Relaxed structures from a DFT study of these cases:
- the reaction Hf(CH3COO)2* + F* + CH3COOH(g) → Hf(CH3COO)3* + HF(g) at a top Hf atom (originally bonded to already come out onto the surface, 6.3 Å from its site, and has 6 F) on fluorinated monoclinic HfO2(-111), with 18.3 F per nm²
- the reaction Hf(CH3COO)3* + F* → Hf vacancy + HfF(CH3COO)3(g) at a top Hf atom (originally bonded to already come out onto the surface, 6.3 Å from its site, and has 6 F) on fluorinated monoclinic HfO2(-111), with 18.3 F per nm²
- the reaction Hf* + 4 F* → Hf vacancy + HfF4(g) at a top Hf atom (originally bonded to already come out onto the surface, 6.3 Å from its site, and has 6 F) on fluorinated monoclinic HfO2(-111), with 18.3 F per nm²
- the reaction Hf* + 4 F* + 3 CH3COOH(g) → Hf vacancy + HfF(CH3COO)3(g) + 3 HF(g) at a top Hf atom (originally bonded to already come out onto the surface, 6.3 Å from its site, and has 6 F) on fluorinated monoclinic HfO2(-111), with 18.3 F per nm²
- a top Hf atom (originally bonded to already come out onto the surface, 6.3 Å from its site, and has 6 F) carrying 2 CH3COO (the surface has 2 F fewer) on fluorinated monoclinic HfO2(-111), with 18.3 F per nm²
- a top Hf atom (originally bonded to already come out onto the surface, 6.3 Å from its site, and has 6 F) carrying 3 CH3COO (the surface has 3 F fewer) on fluorinated monoclinic HfO2(-111), with 18.3 F per nm²

They can include metastable forms and reference structures, such as a clean host or a free molecule. Learned potentials proposed many of the starting structures, and made any amorphous part.

A slab (C6F45H9Hf36O54), relaxed in r2SCAN+rVV10 with the first 48 atoms held:
150
Lattice="11.8704 0 0 -4.9449 11.0328 0 0 0 30" pbc="T T F"
F 9.338 1.95 6.002
F 3.736 5.632 6
F -1.868 9.308 6
F 6.496 1.331 6.55
F 0.893 5.012 6.549
F 7.156 8.689 6.55
F 2.478 2.904 6.79
F 8.741 6.584 6.793
F 3.136 10.257 6.793
F -0.059 2.375 6.91
F 6.208 6.051 6.912
F 0.603 9.726 6.913
F 7.902 3.656 7.112
F 2.297 7.333 7.113
F -3.308 11.009 7.113
F 10.588 0.273 7.436
F 4.982 3.952 7.436
F -0.624 7.63 7.437
O 4.238 0.622 7.831
Hf 9.644 2.478 7.787
O -1.368 4.301 7.831
Hf 4.039 6.155 7.787
O 4.898 7.978 7.832
Hf -1.566 9.832 7.787
Hf 6.326 0.195 8.047
Hf 0.721 3.875 8.045
Hf 6.986 7.552 8.046
Hf 3.796 2.488 8.232
Hf -1.809 6.166 8.234
Hf 4.457 9.844 8.233
F 8.348 0.873 8.5
F 2.743 4.551 8.499
F -2.862 8.229 8.502
Hf 0.484 0.349 8.714
Hf 6.749 4.027 8.713
Hf 1.143 7.705 8.713
F 1.806 2.053 8.871
O 5.873 2.157 8.941
F 8.072 5.729 8.873
O 0.267 5.835 8.941
F 2.467 9.407 8.875
O 6.533 9.512 8.942
O -0.677 2.062 9.205
O 5.588 5.74 9.205
O -0.017 9.419 9.206
O 8.494 3.226 9.455
O 2.889 6.904 9.455
O -2.716 10.583 9.456
O 3.797 2.891 10.191
O -1.788 6.602 10.173
O 4.48 10.274 10.165
O 6.599 0.2 10.496
O 1.024 3.87 10.528
O 7.253 7.562 10.487
O 0.22 0.268 10.8
O 6.48 3.945 10.817
O 0.866 7.604 10.816
Hf 5.5 1.997 11.124
Hf -0.117 5.655 11.132
Hf 6.134 9.328 11.098
Hf -0.276 2.309 11.234
O -1.395 4.093 11.228
O 4.849 7.771 11.243
O 4.203 0.421 11.293
Hf 5.97 5.998 11.306
Hf 0.379 9.67 11.286
O 9.664 1.696 11.537
Hf 8.537 3.505 11.524
Hf 2.921 7.14 11.492
Hf -2.675 10.854 11.499
O 4.017 5.352 11.562
O -1.57 9.055 11.586
Hf 8.37 0.129 11.71
Hf -2.845 7.46 11.726
Hf 2.782 3.752 11.803
O 8.008 5.566 12
O 2.428 9.184 11.983
O 1.77 1.805 12.095
O 7.256 1.921 12.329
O -3.978 9.278 12.294
O 1.633 5.6 12.38
O 4.508 2.847 12.688
O -1.194 6.509 12.661
O 5.098 10.158 12.67
F -0.095 2.854 13.22
O 0.481 10.038 13.334
O 5.977 6.34 13.362
O 8.717 3.715 13.576
O 3.252 7.355 13.616
O -2.378 10.931 13.72
O 3.066 11.006 13.773
O 2.413 3.672 13.929
O -3.262 7.379 13.883
Hf 7.673 5.391 14.111
F 0.742 7.535 14.097
Hf 2.19 9.141 14.083
O 0.139 0.134 14.182
F 9.861 1.698 14.234
Hf 1.386 1.75 14.25
Hf -3.577 9.391 14.42
Hf 7.808 2.116 14.544
O 6.461 3.77 14.506
F 0.001 5.232 14.6
Hf 1.998 5.665 14.572
Hf 5.103 10.795 14.64
Hf 4.541 3.412 14.735
Hf -1.266 6.939 14.696
F 6.224 8.779 14.665
F 5.854 1.316 14.877
F 3.479 1.646 14.922
O -1.577 8.928 14.937
O 4.021 5.305 15.028
Hf -0.614 10.708 14.959
Hf 4.878 7.094 15.063
F 3.953 9.149 15.317
F 9.293 5.571 15.454
F 0.085 2.539 15.609
F 6.711 6.245 15.741
F 1.15 9.752 15.717
F 8.505 0.679 15.94
F 2.438 7.193 15.871
F 1.674 0.966 16.199
O 8.283 3.199 16.299
O 1.741 4.531 16.345
O -3.821 9.362 16.44
F 10.86 0.021 16.537
F -0.504 6.933 16.482
F 4.619 3.109 16.639
F -0.914 10.833 16.84
F 4.907 7.404 16.948
C 9.158 3.287 17.216
O 10.147 2.52 17.299
Hf 0.089 1.509 17.535
C 1.87 4.186 17.548
C -3.569 9.634 17.671
O 1.323 3.121 17.99
H -2.074 5.113 18.036
H -1.859 8.439 17.968
H 8.038 4.853 18.149
C 9.011 4.376 18.227
H 2.566 6.066 18.245
O -3.936 10.695 18.22
H 3.74 4.758 18.264
H -3.382 7.663 18.391
C -2.829 8.603 18.446
C 2.694 5.009 18.47
H 9.178 3.97 19.224
F -0.429 1.484 19.363
H 2.472 4.78 19.508
H -2.698 8.912 19.478

A slab (C6F45H9Hf36O54), relaxed in r2SCAN+rVV10 with the first 48 atoms held:
150
Lattice="11.8704 0 0 -4.9449 11.0328 0 0 0 30" pbc="T T F"
F 9.338 1.95 6.002
F 3.736 5.632 6
F -1.868 9.308 6
F 6.496 1.331 6.55
F 0.893 5.012 6.549
F 7.156 8.689 6.55
F 2.478 2.904 6.79
F 8.741 6.584 6.793
F 3.136 10.257 6.793
F -0.059 2.375 6.91
F 6.208 6.051 6.912
F 0.603 9.726 6.913
F 7.902 3.656 7.112
F 2.297 7.333 7.113
F -3.308 11.009 7.113
F 10.588 0.273 7.436
F 4.982 3.952 7.436
F -0.624 7.63 7.437
O 4.238 0.622 7.831
Hf 9.644 2.478 7.787
O -1.368 4.301 7.831
Hf 4.039 6.155 7.787
O 4.898 7.978 7.832
Hf -1.566 9.832 7.787
Hf 6.326 0.195 8.047
Hf 0.721 3.875 8.045
Hf 6.986 7.552 8.046
Hf 3.796 2.488 8.232
Hf -1.809 6.166 8.234
Hf 4.457 9.844 8.233
F 8.348 0.873 8.5
F 2.743 4.551 8.499
F -2.862 8.229 8.502
Hf 0.484 0.349 8.714
Hf 6.749 4.027 8.713
Hf 1.143 7.705 8.713
F 1.806 2.053 8.871
O 5.873 2.157 8.941
F 8.072 5.729 8.873
O 0.267 5.835 8.941
F 2.467 9.407 8.875
O 6.533 9.512 8.942
O -0.677 2.062 9.205
O 5.588 5.74 9.205
O -0.017 9.419 9.206
O 8.494 3.226 9.455
O 2.889 6.904 9.455
O -2.716 10.583 9.456
O 3.797 2.912 10.183
O -1.79 6.591 10.168
O 4.48 10.296 10.174
O 6.607 0.185 10.497
O 1.01 3.866 10.513
O 7.269 7.573 10.491
O 0.216 0.263 10.804
O 6.477 3.944 10.816
O 0.882 7.624 10.823
Hf 5.477 1.993 11.116
Hf -0.106 5.657 11.119
Hf 6.155 9.329 11.099
O 4.203 0.416 11.248
Hf -0.276 2.311 11.242
O 4.853 7.784 11.209
O -1.384 4.08 11.271
Hf 5.975 6.006 11.289
Hf 0.383 9.678 11.309
Hf 8.539 3.5 11.514
Hf 2.926 7.15 11.501
Hf -2.67 10.844 11.488
O 9.666 1.686 11.618
O 4.034 5.363 11.565
O -1.566 9.051 11.565
Hf 8.366 0.106 11.738
Hf -2.836 7.468 11.733
Hf 2.784 3.78 11.797
O 1.749 1.835 12.049
O 8.015 5.549 11.983
O 2.439 9.213 12.05
O 7.238 1.9 12.279
O 1.635 5.591 12.335
O -3.964 9.291 12.341
O -1.191 6.499 12.637
O 4.466 2.823 12.695
O 5.111 10.159 12.661
F -0.177 2.643 13.324
O 6.006 6.406 13.327
O 0.477 10.063 13.367
O 8.713 3.684 13.587
O 3.261 7.339 13.58
O -2.293 10.99 13.606
O 8.052 0.039 13.942
O 2.393 3.672 13.929
O -3.231 7.355 13.86
F 0.718 7.515 14.05
Hf 7.666 5.401 14.082
Hf 2.162 9.097 14.149
Hf 1.482 1.696 14.175
O 0.204 0.116 14.307
Hf 7.697 2.135 14.438
O 6.426 3.796 14.451
F -0.017 5.182 14.538
Hf -3.501 9.379 14.514
Hf 1.988 5.687 14.607
Hf 5.19 10.776 14.612
F 5.687 1.337 14.699
F 9.78 1.698 14.747
Hf -1.277 6.874 14.68
F 6.303 8.793 14.675
Hf 4.495 3.414 14.771
O -1.487 8.896 14.865
O 4.023 5.33 15.012
Hf 4.902 7.101 15.018
Hf -0.654 10.714 15.002
F 3.345 1.682 15.185
F 4.003 9.128 15.179
F 9.261 5.49 15.441
F 6.647 6.132 15.714
F 2.399 7.417 15.766
F 1.135 9.818 15.751
O 0.713 2.395 15.939
F -2.788 10.807 15.954
F 7.769 2.105 16.34
F 1.795 4.908 16.345
O -3.685 8.326 16.354
F -0.54 6.901 16.462
F 4.776 3.131 16.632
O 5.272 10.755 16.649
F 4.973 7.527 16.887
F -0.678 10.993 16.993
C 0.86 2.514 17.194
C -3.212 8.193 17.527
H -1.164 2.972 17.589
O -4.637 10.815 17.61
H -0.044 4.325 17.708
C 6.006 10.667 17.706
O 1.852 2.005 17.791
H 8.874 6.122 17.827
C -0.174 3.265 17.946
O -2.476 9.064 18.071
H 7.263 6.735 18.157
Hf 2.435 0.093 18.337
C 8.325 6.953 18.277
H 5.003 9.315 18.941
H -0.071 3.111 19.016
C 5.319 10.362 18.988
H 4.411 10.958 19.076
H 8.604 7.049 19.321
F 3.898 0.637 19.397
H 5.99 10.513 19.828
F -3.475 10.933 19.971

A slab (C6F45H9Hf36O54), relaxed in r2SCAN+rVV10 with the first 48 atoms held:
150
Lattice="11.8704 0 0 -4.9449 11.0328 0 0 0 30" pbc="T T F"
F 9.338 1.95 6.002
F 3.736 5.632 6
F -1.868 9.308 6
F 6.496 1.331 6.55
F 0.893 5.012 6.549
F 7.156 8.689 6.55
F 2.478 2.904 6.79
F 8.741 6.584 6.793
F 3.136 10.257 6.793
F -0.059 2.375 6.91
F 6.208 6.051 6.912
F 0.603 9.726 6.913
F 7.902 3.656 7.112
F 2.297 7.333 7.113
F -3.308 11.009 7.113
F 10.588 0.273 7.436
F 4.982 3.952 7.436
F -0.624 7.63 7.437
O 4.238 0.622 7.831
Hf 9.644 2.478 7.787
O -1.368 4.301 7.831
Hf 4.039 6.155 7.787
O 4.898 7.978 7.832
Hf -1.566 9.832 7.787
Hf 6.326 0.195 8.047
Hf 0.721 3.875 8.045
Hf 6.986 7.552 8.046
Hf 3.796 2.488 8.232
Hf -1.809 6.166 8.234
Hf 4.457 9.844 8.233
F 8.348 0.873 8.5
F 2.743 4.551 8.499
F -2.862 8.229 8.502
Hf 0.484 0.349 8.714
Hf 6.749 4.027 8.713
Hf 1.143 7.705 8.713
F 1.806 2.053 8.871
O 5.873 2.157 8.941
F 8.072 5.729 8.873
O 0.267 5.835 8.941
F 2.467 9.407 8.875
O 6.533 9.512 8.942
O -0.677 2.062 9.205
O 5.588 5.74 9.205
O -0.017 9.419 9.206
O 8.494 3.226 9.455
O 2.889 6.904 9.455
O -2.716 10.583 9.456
O 3.79 2.904 10.186
O -1.785 6.586 10.173
O 4.481 10.301 10.159
O 6.592 0.192 10.48
O 1.011 3.869 10.526
O 7.27 7.558 10.482
O 0.215 0.263 10.799
O 6.48 3.945 10.815
O 0.88 7.618 10.824
Hf 5.471 2 11.115
Hf -0.099 5.658 11.133
Hf 6.155 9.318 11.07
O 4.86 7.779 11.206
O 4.203 0.417 11.275
Hf -0.272 2.308 11.252
O -1.383 4.085 11.277
Hf 5.974 5.994 11.297
Hf 0.378 9.672 11.308
Hf 8.543 3.502 11.518
O 4.025 5.361 11.545
Hf 2.93 7.149 11.5
Hf -2.671 10.856 11.492
O 9.665 1.688 11.623
O -1.568 9.053 11.576
Hf 8.347 0.119 11.702
Hf -2.831 7.454 11.726
Hf 2.782 3.778 11.811
O 8.029 5.54 11.997
O 2.435 9.224 12.015
O 1.747 1.831 12.061
O 7.231 1.905 12.277
O -3.959 9.277 12.292
O 1.646 5.598 12.354
O 5.073 10.163 12.608
O 4.471 2.839 12.697
O -1.177 6.524 12.655
F -0.193 2.669 13.322
O 5.982 6.32 13.328
O 0.483 10.018 13.372
O 8.716 3.661 13.609
O 3.309 7.402 13.568
O -2.305 10.971 13.649
O 8.059 0.038 13.903
O 2.378 3.65 13.938
O -3.25 7.356 13.865
O 0.173 0.113 14.081
Hf 7.655 5.39 14.099
F 0.762 7.504 14.078
Hf 2.196 9.11 14.126
Hf 1.447 1.7 14.21
Hf 7.689 2.12 14.444
F 6.203 8.73 14.41
Hf -3.544 9.373 14.41
O 6.432 3.78 14.513
F -0.031 5.153 14.508
Hf 5.205 10.735 14.518
F 5.667 1.331 14.649
Hf 1.967 5.657 14.645
Hf -1.265 6.883 14.7
Hf 4.484 3.382 14.786
F 9.772 1.63 14.869
O 4.019 5.306 14.981
Hf 4.875 7.094 15.04
O -1.578 8.896 14.962
Hf -0.64 10.687 15.021
F 3.301 1.655 15.215
F 3.993 9.213 15.297
F 9.275 5.52 15.456
F 6.672 6.203 15.711
F 1.168 9.753 15.741
F 2.525 7.339 15.782
O 0.598 2.283 15.94
F -3.13 10.833 16.022
F 7.71 1.997 16.345
F 1.786 4.826 16.348
F 7.767 8.661 16.266
F -0.329 6.88 16.382
F 5.983 10.495 16.412
F 4.749 3.137 16.653
F 4.356 0.031 16.89
F 4.956 7.524 16.906
H -1.532 3.446 17.013
C 0.161 2.218 17.145
H -0.074 4.286 17.502
C -0.641 3.364 17.641
Hf -4.223 10.144 17.797
O 0.376 1.225 17.876
O -2.291 9.157 18.034
H -0.928 3.218 18.677
O 7.089 8.393 18.904
C -2.006 9.919 19.002
O 5.895 10.193 19.072
H 4.433 7.626 19.333
C 6.029 8.954 19.344
H -0.089 9.075 19.303
O -2.924 10.754 19.355
H -0.203 10.84 19.516
C -0.7 9.884 19.693
C 5 8.189 20.08
H 4.331 8.855 20.617
H 5.473 7.469 20.745
H -0.857 9.781 20.767
